Relaxed structures from a DFT study of Ru at the Σ3 (111)[1-10] symmetric tilt grain boundary in bcc Mo

They can include metastable forms and reference structures, such as a clean host or a free molecule. Learned potentials proposed many of the starting structures, and made any amorphous part.

A periodic cell (127 Mo and 1 Ru atoms), relaxed in r2SCAN:
128
Lattice="12.6031 0 0 0 12.6031 0 0 0 12.6031" pbc="T T T"
Ru -0.001 0.001 0
Mo 3.121 0.001 -0.001
Mo 6.301 0 0
Mo 9.481 0 0
Mo 0 3.122 0
Mo 3.147 3.148 -0.001
Mo 9.456 3.147 0
Mo 6.301 3.151 -0.001
Mo 0 6.302 0
Mo 3.15 6.302 -0.001
Mo 6.301 6.302 0
Mo 9.452 6.302 0
Mo -0.001 9.482 0
Mo 3.147 9.457 -0.001
Mo 6.301 9.454 0
Mo 9.456 9.457 0
Mo 1.584 1.584 1.584
Mo 4.725 1.575 1.575
Mo 7.878 1.575 1.574
Mo 11.018 1.585 1.584
Mo 1.574 4.726 1.574
Mo 4.726 4.726 1.574
Mo 7.877 4.726 1.574
Mo 11.028 4.726 1.574
Mo 1.575 7.878 1.574
Mo 4.725 7.878 1.574
Mo 7.877 7.878 1.574
Mo 11.028 7.878 1.574
Mo 1.584 11.02 1.584
Mo 4.725 11.029 1.574
Mo 7.878 11.029 1.574
Mo 11.018 11.018 1.584
Mo -0.001 0.001 3.12
Mo 3.147 0 3.147
Mo 6.301 0 3.149
Mo 9.456 0 3.146
Mo 0 3.148 3.146
Mo 0 6.302 3.15
Mo 0 9.457 3.146
Mo 3.153 3.153 3.153
Mo 6.301 3.151 3.15
Mo 9.45 3.154 3.153
Mo 3.15 6.302 3.15
Mo 6.301 6.302 3.151
Mo 9.452 6.302 3.151
Mo 3.153 9.45 3.153
Mo 6.301 9.453 3.151
Mo 9.45 9.451 3.154
Mo 1.574 1.575 4.724
Mo 4.726 1.575 4.726
Mo 7.877 1.575 4.725
Mo 11.028 1.575 4.724
Mo 1.574 4.726 4.726
Mo 4.725 4.726 4.725
Mo 7.878 4.725 4.725
Mo 11.029 4.726 4.725
Mo 1.574 7.878 4.725
Mo 4.724 7.879 4.724
Mo 7.878 7.879 4.724
Mo 11.029 7.878 4.725
Mo 1.574 11.029 4.724
Mo 4.725 11.029 4.725
Mo 7.877 11.029 4.725
Mo 11.028 11.029 4.724
Mo 0 0 6.301
Mo 3.149 0.001 6.302
Mo 6.301 0.001 6.301
Mo 9.453 0.001 6.301
Mo 0 3.151 6.301
Mo 3.151 3.151 6.301
Mo 6.301 3.153 6.301
Mo 9.452 3.151 6.301
Mo 0 6.302 6.301
Mo 3.152 6.302 6.301
Mo 6.301 6.302 6.301
Mo 9.45 6.302 6.301
Mo 0 9.454 6.301
Mo 3.151 9.453 6.301
Mo 6.301 9.451 6.301
Mo 9.452 9.453 6.301
Mo 1.574 1.575 7.878
Mo 4.726 1.575 7.877
Mo 7.877 1.575 7.877
Mo 11.028 1.575 7.878
Mo 1.574 4.726 7.877
Mo 4.725 4.726 7.878
Mo 7.878 4.725 7.878
Mo 11.029 4.726 7.877
Mo 1.574 7.878 7.877
Mo 4.724 7.879 7.878
Mo 7.878 7.878 7.878
Mo 11.029 7.878 7.877
Mo 1.574 11.029 7.878
Mo 4.726 11.029 7.877
Mo 7.877 11.029 7.877
Mo 11.028 11.029 7.878
Mo 3.153 3.153 9.449
Mo 9.449 3.153 9.45
Mo 3.152 9.45 9.449
Mo 9.449 9.451 9.449
Mo 0 0.001 9.482
Mo 3.147 0.001 9.456
Mo 6.301 0.001 9.453
Mo 9.456 0.001 9.455
Mo -0.001 3.147 9.456
Mo 6.301 3.151 9.452
Mo -0.001 6.302 9.453
Mo 3.15 6.302 9.452
Mo 6.301 6.302 9.451
Mo 9.452 6.302 9.452
Mo -0.001 9.457 9.456
Mo 6.301 9.453 9.452
Mo 1.585 1.585 11.018
Mo 4.725 1.575 11.028
Mo 7.878 1.575 11.028
Mo 11.018 1.584 11.018
Mo 1.574 4.726 11.028
Mo 4.725 4.726 11.029
Mo 7.877 4.726 11.028
Mo 11.028 4.725 11.028
Mo 1.574 7.878 11.028
Mo 4.725 7.878 11.029
Mo 7.877 7.878 11.028
Mo 11.028 7.878 11.028
Mo 1.584 11.019 11.019
Mo 4.725 11.029 11.028
Mo 7.878 11.029 11.028
Mo 11.018 11.02 11.018

A periodic cell (128 Mo and 1 Ru atoms), relaxed in r2SCAN:
129
Lattice="12.6031 0 0 0 12.6031 0 0 0 12.6031" pbc="T T T"
Mo 3.158 0.001 0.003
Mo 6.305 3.044 0.003
Mo 0.019 3.141 0.002
Mo 9.481 3.12 0.001
Mo 3.171 3.158 0.003
Mo 0.009 6.291 0.002
Mo 3.05 6.29 0.003
Mo 9.557 6.298 0.002
Mo 5.53 7.07 0.005
Mo 9.443 9.433 0.001
Mo 12.601 9.445 0.002
Mo 3.15 9.454 0.003
Mo 6.311 9.552 0.001
Mo 0.008 12.594 0.002
Mo 6.31 12.593 0.002
Mo 9.46 12.584 0.001
Mo 7.9 1.538 1.589
Mo 1.592 1.573 1.575
Mo 4.734 1.57 1.579
Mo 11.049 1.553 1.569
Mo 1.578 4.71 1.586
Mo 4.747 4.739 1.585
Mo 11.064 4.702 1.589
Mo 1.547 7.883 1.594
Mo 7.863 7.857 1.584
Mo 11.032 7.869 1.579
Mo 1.572 11.032 1.572
Mo 7.894 11.025 1.586
Mo 11.03 11.011 1.576
Mo 4.721 11.056 1.593
Mo 8.048 4.555 1.887
Mo 4.554 8.051 1.904
Mo 9.452 9.431 3.15
Mo 3.153 0.015 3.16
Mo 0.032 3.136 3.157
Mo 6.302 3.108 3.193
Mo 9.534 3.069 3.219
Mo 3.17 3.151 3.15
Mo 0.004 6.292 3.157
Mo 3.113 6.271 3.196
Mo 6.306 6.3 3.164
Mo 9.495 6.3 3.192
Mo 12.587 9.448 3.159
Mo 3.081 9.522 3.225
Mo 6.331 9.491 3.195
Mo 0.008 12.594 3.151
Mo 6.31 12.6 3.158
Mo 9.466 12.571 3.156
Mo 7.891 1.548 4.743
Mo 1.587 1.569 4.727
Mo 4.731 1.569 4.731
Mo 11.052 1.55 4.731
Mo 1.584 4.712 4.733
Mo 4.738 4.722 4.735
Mo 11.054 4.713 4.743
Mo 1.563 7.873 4.746
Mo 7.881 7.865 4.734
Mo 11.033 7.872 4.73
Mo 1.563 11.04 4.735
Mo 4.731 11.04 4.745
Mo 7.892 11.018 4.732
Mo 11.033 11.016 4.728
Mo 7.89 4.712 4.781
Mo 4.726 7.876 4.78
Mo 3.16 0.009 6.304
Mo 0.025 3.138 6.303
Mo 3.163 3.147 6.304
Mo 6.309 3.136 6.304
Mo 9.475 3.127 6.302
Mo 0.007 6.29 6.303
Mo 3.15 6.293 6.305
Mo 6.308 6.295 6.304
Mo 9.466 6.293 6.303
Mo 9.455 9.438 6.303
Mo 12.593 9.443 6.304
Mo 3.143 9.46 6.305
Mo 6.31 9.452 6.303
Mo 0.01 12.592 6.304
Mo 6.312 12.595 6.304
Mo 9.463 12.578 6.303
Mo 7.891 4.712 7.825
Mo 4.727 7.875 7.828
Mo 7.89 1.547 7.863
Mo 11.053 1.549 7.875
Mo 1.588 1.569 7.879
Mo 4.73 1.569 7.877
Mo 1.585 4.71 7.875
Mo 4.739 4.721 7.873
Mo 11.054 4.711 7.861
Mo 1.564 7.871 7.863
Mo 7.881 7.864 7.872
Mo 11.034 7.872 7.876
Mo 1.563 11.038 7.873
Mo 4.73 11.039 7.864
Mo 7.891 11.017 7.873
Mo 11.033 11.015 7.88
Mo 3.152 0.015 9.449
Mo 0.031 3.137 9.45
Mo 6.301 3.107 9.414
Mo 9.535 3.066 9.384
Mo 0.002 6.293 9.45
Mo 3.111 6.272 9.413
Mo 6.303 6.296 9.444
Mo 9.494 6.3 9.413
Mo 3.081 9.52 9.385
Mo 6.33 9.489 9.413
Mo 12.586 9.45 9.448
Mo 6.309 12.598 9.449
Mo 9.466 12.57 9.45
Mo 3.169 3.151 9.458
Mo 9.451 9.432 9.457
Mo 0.008 12.594 9.456
Mo 8.052 4.55 10.715
Mo 4.553 8.048 10.708
Mo 7.898 1.538 11.018
Mo 1.592 1.571 11.031
Mo 4.733 1.569 11.028
Mo 11.049 1.552 11.036
Mo 1.577 4.708 11.021
Mo 4.746 4.737 11.023
Mo 11.066 4.703 11.017
Mo 1.547 7.883 11.014
Mo 7.863 7.856 11.021
Mo 11.032 7.868 11.028
Mo 1.571 11.03 11.038
Mo 7.893 11.025 11.021
Mo 11.03 11.01 11.032
Mo 4.718 11.055 11.013
Ru 7.098 5.504 12.599

A periodic cell (119 Mo and 1 Ru atoms), relaxed in r2SCAN with the first 20 atoms held:
120
Lattice="8.9117 0 0 4.4559 7.7178 0 0 0 27.8113" pbc="T T T"
Mo 3.343 1.931 0.007
Mo 7.799 1.931 0.007
Mo 5.571 5.79 0.007
Mo 10.027 5.79 0.007
Mo 1.059 0.777 1.217
Mo 5.514 0.777 1.217
Mo 3.287 4.636 1.217
Mo 7.742 4.636 1.217
Mo 5.517 3.34 1.918
Mo 9.973 3.34 1.918
Mo 7.745 7.199 1.918
Mo 12.201 7.199 1.918
Mo 5.622 3.091 25.906
Mo 10.078 3.091 25.906
Mo 7.85 6.95 25.906
Mo 12.306 6.95 25.906
Mo 1.17 0.511 26.603
Mo 5.626 0.511 26.603
Mo 3.398 4.37 26.603
Mo 7.854 4.37 26.603
Mo 3.286 2.062 2.86
Mo 7.743 2.062 2.859
Mo 5.515 5.921 2.859
Mo 9.971 5.921 2.86
Mo 1.065 0.766 3.794
Mo 5.52 0.766 3.793
Mo 3.292 4.626 3.792
Mo 7.748 4.626 3.792
Mo 5.518 3.345 4.681
Mo 9.974 3.345 4.683
Mo 7.746 7.203 4.682
Mo 12.202 7.203 4.682
Mo 3.292 2.055 5.587
Mo 7.746 2.055 5.587
Mo 5.519 5.911 5.588
Mo 9.975 5.913 5.587
Mo 1.065 0.767 6.507
Mo 5.521 0.768 6.506
Mo 3.294 4.625 6.508
Mo 7.748 4.625 6.508
Mo 5.523 3.338 7.423
Mo 9.978 3.338 7.415
Mo 7.75 7.198 7.414
Mo 12.207 7.198 7.415
Mo 3.296 2.053 8.337
Mo 7.751 2.053 8.337
Mo 5.523 5.91 8.337
Mo 9.979 5.911 8.335
Mo 1.069 0.761 9.242
Mo 5.523 0.765 9.24
Mo 3.298 4.622 9.242
Mo 7.749 4.623 9.241
Mo 9.984 3.33 10.13
Mo 7.754 7.185 10.125
Mo 12.212 7.183 10.127
Mo 5.527 3.329 10.152
Mo 3.308 2.057 11.069
Mo 7.745 2.054 11.063
Mo 5.525 5.888 11.078
Mo 9.983 5.904 11.062
Mo 1.077 0.747 11.976
Mo 5.53 0.764 11.971
Mo 3.324 4.596 12.008
Mo 7.741 4.598 11.994
Mo 9.977 3.321 12.708
Mo 7.757 7.195 12.705
Mo 12.209 7.201 12.708
Mo 5.538 3.304 12.838
Mo 3.348 1.929 13.881
Mo 7.802 1.932 13.874
Mo 5.577 5.796 13.892
Mo 10.032 5.791 13.886
Mo 10.083 3.103 15.133
Mo 7.851 6.961 15.129
Mo 12.311 6.959 15.13
Ru 5.614 3.117 15.271
Mo 1.169 0.536 15.799
Mo 5.627 0.542 15.751
Mo 3.385 4.398 15.775
Mo 7.858 4.391 15.762
Mo 3.421 1.823 16.741
Mo 7.832 1.826 16.735
Mo 5.628 5.649 16.746
Mo 10.083 5.67 16.772
Mo 10.08 3.11 17.68
Mo 7.864 6.957 17.675
Mo 12.3 6.959 17.677
Mo 5.627 3.101 17.761
Mo 1.172 0.523 18.564
Mo 5.629 0.533 18.58
Mo 3.408 4.375 18.582
Mo 7.848 4.374 18.582
Mo 3.391 1.804 19.482
Mo 7.865 1.804 19.483
Mo 5.629 5.679 19.481
Mo 10.084 5.67 19.482
Mo 5.628 3.093 20.42
Mo 10.084 3.092 20.403
Mo 7.856 6.952 20.401
Mo 12.312 6.951 20.402
Mo 1.173 0.517 21.313
Mo 5.628 0.517 21.311
Mo 3.399 4.378 21.31
Mo 7.857 4.378 21.31
Mo 3.398 1.798 22.233
Mo 7.858 1.798 22.232
Mo 5.628 5.661 22.233
Mo 10.084 5.658 22.234
Mo 5.628 3.085 23.135
Mo 10.084 3.086 23.133
Mo 7.857 6.944 23.134
Mo 12.311 6.944 23.134
Mo 1.169 0.52 24.031
Mo 5.625 0.52 24.032
Mo 3.398 4.378 24.032
Mo 7.853 4.378 24.032
Mo 3.399 1.795 24.959
Mo 7.856 1.795 24.959
Mo 5.628 5.654 24.96
Mo 10.083 5.654 24.96

A periodic cell (119 Mo and 1 Ru atoms), relaxed in r2SCAN with the first 20 atoms held:
120
Lattice="8.9117 0 0 4.4559 7.7178 0 0 0 27.8113" pbc="T T T"
Mo 3.343 1.931 0.007
Mo 7.799 1.931 0.007
Mo 5.571 5.79 0.007
Mo 10.027 5.79 0.007
Mo 1.059 0.777 1.217
Mo 5.514 0.777 1.217
Mo 3.287 4.636 1.217
Mo 7.742 4.636 1.217
Mo 5.517 3.34 1.918
Mo 9.973 3.34 1.918
Mo 7.745 7.199 1.918
Mo 12.201 7.199 1.918
Mo 5.622 3.091 25.906
Mo 10.078 3.091 25.906
Mo 7.85 6.95 25.906
Mo 12.306 6.95 25.906
Mo 1.17 0.511 26.603
Mo 5.626 0.511 26.603
Mo 3.398 4.37 26.603
Mo 7.854 4.37 26.603
Mo 3.286 2.062 2.863
Mo 7.743 2.062 2.863
Mo 5.515 5.922 2.862
Mo 9.971 5.921 2.862
Mo 1.064 0.767 3.792
Mo 5.52 0.768 3.791
Mo 3.293 4.626 3.79
Mo 7.748 4.626 3.79
Mo 5.518 3.345 4.687
Mo 9.974 3.347 4.689
Mo 7.747 7.204 4.688
Mo 12.201 7.204 4.688
Mo 3.289 2.054 5.589
Mo 7.749 2.054 5.588
Mo 5.519 5.916 5.59
Mo 9.975 5.914 5.587
Mo 1.065 0.768 6.508
Mo 5.521 0.767 6.511
Mo 3.293 4.628 6.511
Mo 7.749 4.628 6.511
Mo 5.522 3.34 7.401
Mo 9.978 3.34 7.421
Mo 7.751 7.2 7.419
Mo 12.205 7.2 7.42
Mo 3.286 2.05 8.34
Mo 7.761 2.049 8.34
Mo 5.523 5.923 8.34
Mo 9.98 5.913 8.339
Mo 5.523 0.774 9.242
Mo 3.306 4.619 9.241
Mo 7.742 4.62 9.24
Mo 1.069 0.764 9.259
Mo 5.527 3.333 10.062
Mo 9.984 3.343 10.148
Mo 7.761 7.184 10.141
Mo 12.205 7.182 10.144
Mo 3.318 2.061 11.081
Mo 7.737 2.06 11.076
Mo 5.527 5.879 11.089
Mo 9.983 5.906 11.05
Mo 5.531 0.74 12.044
Mo 1.077 0.751 12.022
Mo 3.312 4.612 12.068
Mo 7.758 4.617 12.063
Ru 5.536 3.306 12.551
Mo 9.985 3.326 12.693
Mo 7.76 7.189 12.689
Mo 12.211 7.19 12.692
Mo 3.347 1.928 13.941
Mo 7.812 1.926 13.932
Mo 10.034 5.786 13.936
Mo 5.577 5.784 13.952
Mo 5.615 3.127 14.983
Mo 10.086 3.1 15.117
Mo 7.84 6.955 15.113
Mo 12.322 6.951 15.114
Mo 1.166 0.542 15.847
Mo 5.622 0.56 15.807
Mo 7.834 4.386 15.835
Mo 3.408 4.387 15.85
Mo 7.838 1.82 16.745
Mo 3.413 1.818 16.751
Mo 5.628 5.661 16.761
Mo 10.081 5.676 16.76
Mo 5.625 3.101 17.67
Mo 10.079 3.104 17.698
Mo 7.855 6.964 17.693
Mo 12.306 6.966 17.695
Mo 1.171 0.526 18.581
Mo 5.629 0.526 18.581
Mo 3.4 4.381 18.583
Mo 7.856 4.38 18.582
Mo 3.4 1.811 19.485
Mo 7.854 1.812 19.485
Mo 5.628 5.67 19.486
Mo 10.083 5.671 19.488
Mo 5.627 3.095 20.399
Mo 10.083 3.094 20.408
Mo 7.854 6.953 20.406
Mo 12.312 6.953 20.407
Mo 1.172 0.519 21.315
Mo 5.628 0.52 21.313
Mo 3.401 4.377 21.315
Mo 7.855 4.378 21.315
Mo 3.402 1.8 22.234
Mo 7.855 1.801 22.234
Mo 5.628 5.658 22.235
Mo 10.084 5.66 22.234
Mo 5.628 3.085 23.142
Mo 10.084 3.086 23.141
Mo 7.856 6.945 23.14
Mo 12.312 6.945 23.14
Mo 1.169 0.52 24.029
Mo 5.625 0.52 24.03
Mo 3.397 4.379 24.03
Mo 7.853 4.379 24.03
Mo 3.399 1.795 24.963
Mo 7.856 1.795 24.964
Mo 5.628 5.655 24.963
Mo 10.083 5.654 24.962

A periodic cell (119 Mo and 1 Ru atoms), relaxed in r2SCAN with the first 20 atoms held:
120
Lattice="8.9117 0 0 4.4559 7.7178 0 0 0 27.8113" pbc="T T T"
Mo 3.343 1.931 0.007
Mo 7.799 1.931 0.007
Mo 5.571 5.79 0.007
Mo 10.027 5.79 0.007
Mo 1.059 0.777 1.217
Mo 5.514 0.777 1.217
Mo 3.287 4.636 1.217
Mo 7.742 4.636 1.217
Mo 5.517 3.34 1.918
Mo 9.973 3.34 1.918
Mo 7.745 7.199 1.918
Mo 12.201 7.199 1.918
Mo 5.622 3.091 25.906
Mo 10.078 3.091 25.906
Mo 7.85 6.95 25.906
Mo 12.306 6.95 25.906
Mo 1.17 0.511 26.603
Mo 5.626 0.511 26.603
Mo 3.398 4.37 26.603
Mo 7.854 4.37 26.603
Mo 3.285 2.063 2.861
Mo 7.741 2.062 2.861
Mo 5.513 5.922 2.861
Mo 9.97 5.922 2.861
Mo 1.062 0.769 3.793
Mo 5.518 0.769 3.793
Mo 3.29 4.627 3.793
Mo 7.745 4.627 3.792
Mo 5.515 3.348 4.684
Mo 9.97 3.347 4.684
Mo 7.743 7.206 4.683
Mo 12.199 7.206 4.683
Mo 3.287 2.057 5.589
Mo 7.742 2.057 5.588
Mo 5.514 5.916 5.588
Mo 9.971 5.916 5.588
Mo 1.06 0.771 6.507
Mo 5.515 0.771 6.507
Mo 3.288 4.629 6.508
Mo 7.743 4.63 6.508
Mo 5.517 3.344 7.416
Mo 9.97 3.344 7.416
Mo 7.744 7.201 7.416
Mo 12.2 7.203 7.42
Mo 3.288 2.058 8.331
Mo 7.744 2.056 8.336
Mo 5.515 5.918 8.336
Mo 9.973 5.918 8.336
Mo 1.063 0.771 9.244
Mo 5.512 0.771 9.245
Mo 3.288 4.623 9.244
Mo 7.743 4.628 9.241
Mo 5.518 3.336 10.131
Mo 9.975 3.334 10.131
Mo 7.746 7.191 10.131
Mo 12.203 7.19 10.136
Mo 3.288 2.057 11.063
Mo 7.745 2.054 11.067
Mo 5.514 5.913 11.071
Mo 9.974 5.912 11.069
Mo 1.072 0.758 12.014
Mo 5.517 0.757 12.006
Mo 3.294 4.608 12.028
Mo 7.75 4.617 12
Mo 5.515 3.325 12.694
Mo 9.973 3.329 12.698
Mo 7.748 7.205 12.691
Mo 12.199 7.198 12.702
Ru 3.343 1.93 13.911
Mo 7.797 1.943 13.907
Mo 5.582 5.778 13.918
Mo 10.012 5.779 13.913
Mo 5.61 3.093 15.129
Mo 10.088 3.09 15.13
Mo 12.307 6.945 15.118
Mo 7.846 6.952 15.123
Mo 1.168 0.532 15.805
Mo 5.612 0.532 15.796
Mo 3.39 4.382 15.818
Mo 7.848 4.386 15.823
Mo 3.396 1.801 16.759
Mo 7.85 1.801 16.75
Mo 5.623 5.663 16.757
Mo 10.079 5.664 16.755
Mo 5.623 3.093 17.692
Mo 10.075 3.095 17.692
Mo 7.85 6.954 17.691
Mo 12.303 6.957 17.686
Mo 1.172 0.517 18.579
Mo 5.62 0.517 18.579
Mo 3.396 4.369 18.579
Mo 7.852 4.373 18.582
Mo 3.396 1.804 19.491
Mo 7.853 1.802 19.487
Mo 5.623 5.664 19.485
Mo 10.081 5.663 19.486
Mo 5.625 3.089 20.406
Mo 10.079 3.089 20.406
Mo 7.852 6.945 20.406
Mo 12.308 6.946 20.402
Mo 1.169 0.513 21.315
Mo 5.625 0.513 21.314
Mo 3.397 4.372 21.315
Mo 7.853 4.373 21.314
Mo 3.398 1.795 22.232
Mo 7.853 1.795 22.233
Mo 5.625 5.655 22.234
Mo 10.082 5.655 22.234
Mo 5.627 3.082 23.139
Mo 10.081 3.082 23.139
Mo 7.854 6.941 23.139
Mo 12.31 6.941 23.139
Mo 1.168 0.518 24.029
Mo 5.624 0.518 24.03
Mo 3.396 4.376 24.03
Mo 7.852 4.376 24.03
Mo 3.399 1.794 24.961
Mo 7.855 1.793 24.962
Mo 5.626 5.653 24.961
Mo 10.083 5.653 24.961

A periodic cell (120 Mo and 1 Ru atoms), relaxed in r2SCAN with the first 20 atoms held:
121
Lattice="8.9117 0 0 4.4559 7.7178 0 0 0 27.8113" pbc="T T T"
Mo 3.343 1.931 0.007
Mo 7.799 1.931 0.007
Mo 5.571 5.79 0.007
Mo 10.027 5.79 0.007
Mo 1.059 0.777 1.217
Mo 5.514 0.777 1.217
Mo 3.287 4.636 1.217
Mo 7.742 4.636 1.217
Mo 5.517 3.34 1.918
Mo 9.973 3.34 1.918
Mo 7.745 7.199 1.918
Mo 12.201 7.199 1.918
Mo 5.622 3.091 25.906
Mo 10.078 3.091 25.906
Mo 7.85 6.95 25.906
Mo 12.306 6.95 25.906
Mo 1.17 0.511 26.603
Mo 5.626 0.511 26.603
Mo 3.398 4.37 26.603
Mo 7.854 4.37 26.603
Mo 3.287 2.059 2.842
Mo 7.742 2.059 2.842
Mo 5.515 5.917 2.842
Mo 9.971 5.918 2.839
Mo 1.065 0.762 3.765
Mo 5.52 0.763 3.771
Mo 3.293 4.62 3.77
Mo 7.747 4.62 3.771
Mo 5.518 3.338 4.649
Mo 9.974 3.341 4.647
Mo 7.749 7.196 4.647
Mo 12.2 7.196 4.647
Mo 3.291 2.046 5.546
Mo 7.748 2.046 5.545
Mo 5.519 5.905 5.545
Mo 9.975 5.904 5.541
Mo 1.066 0.756 6.45
Mo 5.522 0.758 6.462
Mo 3.296 4.614 6.463
Mo 7.747 4.614 6.463
Mo 5.523 3.326 7.363
Mo 9.979 3.337 7.358
Mo 7.761 7.179 7.355
Mo 12.197 7.179 7.356
Mo 3.305 2.042 8.268
Mo 7.744 2.042 8.268
Mo 5.524 5.887 8.27
Mo 9.981 5.894 8.262
Mo 1.069 0.748 9.089
Mo 5.526 0.743 9.183
Mo 3.298 4.604 9.185
Mo 7.754 4.605 9.185
Mo 5.529 3.31 10.077
Mo 9.985 3.34 10.057
Mo 7.78 7.156 10.052
Mo 12.188 7.156 10.054
Mo 3.313 2.03 10.96
Mo 7.745 2.03 10.959
Mo 5.529 5.87 10.965
Mo 9.987 5.876 11.001
Mo 1.071 0.744 11.603
Mo 5.533 0.725 11.941
Mo 7.756 4.585 11.947
Mo 3.312 4.583 11.951
Mo 7.786 7.138 12.646
Mo 5.535 3.288 12.668
Mo 9.991 3.299 12.672
Mo 12.202 7.143 12.656
Ru 1.106 0.638 13.912
Mo 3.399 1.965 13.909
Mo 7.735 1.973 13.891
Mo 5.574 5.716 13.938
Mo 10.023 5.788 13.913
Mo 5.598 3.138 15.154
Mo 10.058 3.163 15.179
Mo 7.837 6.992 15.152
Mo 12.272 6.986 15.162
Mo 5.606 0.567 15.872
Mo 3.377 4.417 15.88
Mo 7.831 4.414 15.877
Mo 1.158 0.54 16.221
Mo 10.063 5.701 16.823
Mo 3.392 1.843 16.862
Mo 7.826 1.842 16.859
Mo 5.609 5.68 16.864
Mo 5.61 3.122 17.747
Mo 10.066 3.147 17.771
Mo 7.865 6.965 17.767
Mo 12.269 6.967 17.768
Mo 5.614 0.542 18.637
Mo 3.384 4.401 18.64
Mo 7.842 4.4 18.639
Mo 1.158 0.54 18.735
Mo 3.395 1.831 19.554
Mo 7.835 1.831 19.553
Mo 5.615 5.675 19.555
Mo 10.071 5.685 19.561
Mo 5.616 3.107 20.459
Mo 10.073 3.118 20.467
Mo 7.855 6.96 20.465
Mo 12.29 6.96 20.466
Mo 1.163 0.53 21.372
Mo 5.618 0.532 21.359
Mo 3.392 4.388 21.36
Mo 7.844 4.388 21.36
Mo 3.393 1.808 22.276
Mo 7.848 1.808 22.276
Mo 5.621 5.668 22.277
Mo 10.076 5.668 22.28
Mo 5.622 3.092 23.174
Mo 10.078 3.096 23.176
Mo 7.852 6.951 23.176
Mo 12.304 6.951 23.176
Mo 1.165 0.524 24.057
Mo 5.621 0.525 24.052
Mo 3.394 4.383 24.052
Mo 7.849 4.383 24.052
Mo 3.398 1.798 24.98
Mo 7.853 1.798 24.98
Mo 5.625 5.656 24.981
Mo 10.081 5.657 24.983

A periodic cell (119 Mo and 1 Ru atoms), relaxed in r2SCAN with the first 20 atoms held:
120
Lattice="8.9117 0 0 4.4559 7.7178 0 0 0 27.8113" pbc="T T T"
Mo 3.343 1.931 0.007
Mo 7.799 1.931 0.007
Mo 5.571 5.79 0.007
Mo 10.027 5.79 0.007
Mo 1.059 0.777 1.217
Mo 5.514 0.777 1.217
Mo 3.287 4.636 1.217
Mo 7.742 4.636 1.217
Mo 5.517 3.34 1.918
Mo 9.973 3.34 1.918
Mo 7.745 7.199 1.918
Mo 12.201 7.199 1.918
Mo 5.622 3.091 25.906
Mo 10.078 3.091 25.906
Mo 7.85 6.95 25.906
Mo 12.306 6.95 25.906
Mo 1.17 0.511 26.603
Mo 5.626 0.511 26.603
Mo 3.398 4.37 26.603
Mo 7.854 4.37 26.603
Mo 3.288 2.062 2.858
Mo 7.741 2.062 2.858
Mo 5.514 5.92 2.858
Mo 9.97 5.92 2.859
Mo 1.063 0.766 3.794
Mo 5.519 0.766 3.792
Mo 3.291 4.625 3.791
Mo 7.748 4.625 3.792
Mo 5.517 3.344 4.682
Mo 9.973 3.345 4.679
Mo 7.746 7.202 4.678
Mo 12.2 7.202 4.678
Mo 3.292 2.054 5.586
Mo 7.743 2.054 5.586
Mo 5.517 5.91 5.585
Mo 9.973 5.912 5.588
Mo 1.063 0.766 6.496
Mo 5.519 0.764 6.506
Mo 3.289 4.626 6.506
Mo 7.749 4.626 6.506
Mo 5.521 3.337 7.415
Mo 9.976 3.332 7.414
Mo 7.743 7.199 7.415
Mo 12.209 7.198 7.414
Mo 3.29 2.048 8.333
Mo 7.752 2.048 8.333
Mo 5.521 5.913 8.333
Mo 9.977 5.91 8.345
Mo 1.065 0.763 9.241
Mo 5.522 0.758 9.243
Mo 3.289 4.62 9.241
Mo 7.753 4.62 9.241
Mo 5.525 3.324 10.121
Mo 9.98 3.312 10.126
Mo 7.741 7.19 10.125
Mo 12.22 7.191 10.125
Mo 5.523 5.863 11.047
Mo 3.326 2.061 11.058
Mo 7.722 2.06 11.063
Mo 9.98 5.901 11.086
Ru 1.078 0.735 11.956
Mo 5.53 0.731 12.008
Mo 3.291 4.606 11.996
Mo 7.768 4.606 12.002
Mo 5.525 3.321 12.71
Mo 9.987 3.282 12.681
Mo 7.723 7.189 12.678
Mo 12.246 7.187 12.678
Mo 3.311 1.914 13.889
Mo 7.837 1.909 13.892
Mo 5.569 5.815 13.885
Mo 10.029 5.78 13.936
Mo 5.62 3.1 15.132
Mo 10.072 3.138 15.117
Mo 7.866 6.956 15.101
Mo 12.276 6.955 15.106
Mo 1.16 0.538 15.797
Mo 5.617 0.541 15.837
Mo 3.395 4.393 15.83
Mo 7.839 4.394 15.832
Mo 5.62 5.677 16.748
Mo 3.389 1.814 16.752
Mo 7.853 1.813 16.754
Mo 10.075 5.675 16.771
Mo 5.62 3.102 17.703
Mo 10.076 3.101 17.692
Mo 7.845 6.963 17.69
Mo 12.306 6.962 17.691
Mo 1.167 0.522 18.578
Mo 5.622 0.526 18.582
Mo 3.398 4.381 18.582
Mo 7.847 4.381 18.582
Mo 3.394 1.809 19.486
Mo 7.853 1.809 19.486
Mo 5.623 5.67 19.486
Mo 10.079 5.669 19.488
Mo 5.623 3.093 20.409
Mo 10.079 3.093 20.406
Mo 7.852 6.952 20.406
Mo 12.307 6.952 20.406
Mo 1.169 0.517 21.313
Mo 5.625 0.517 21.315
Mo 3.397 4.376 21.315
Mo 7.852 4.376 21.315
Mo 3.396 1.798 22.235
Mo 7.854 1.799 22.235
Mo 5.625 5.658 22.234
Mo 10.081 5.658 22.236
Mo 5.626 3.085 23.14
Mo 10.082 3.085 23.139
Mo 7.854 6.944 23.139
Mo 12.31 6.944 23.139
Mo 1.168 0.519 24.03
Mo 5.623 0.52 24.03
Mo 3.396 4.378 24.03
Mo 7.852 4.378 24.03
Mo 3.398 1.795 24.962
Mo 7.855 1.795 24.962
Mo 5.627 5.654 24.962
Mo 10.082 5.654 24.962
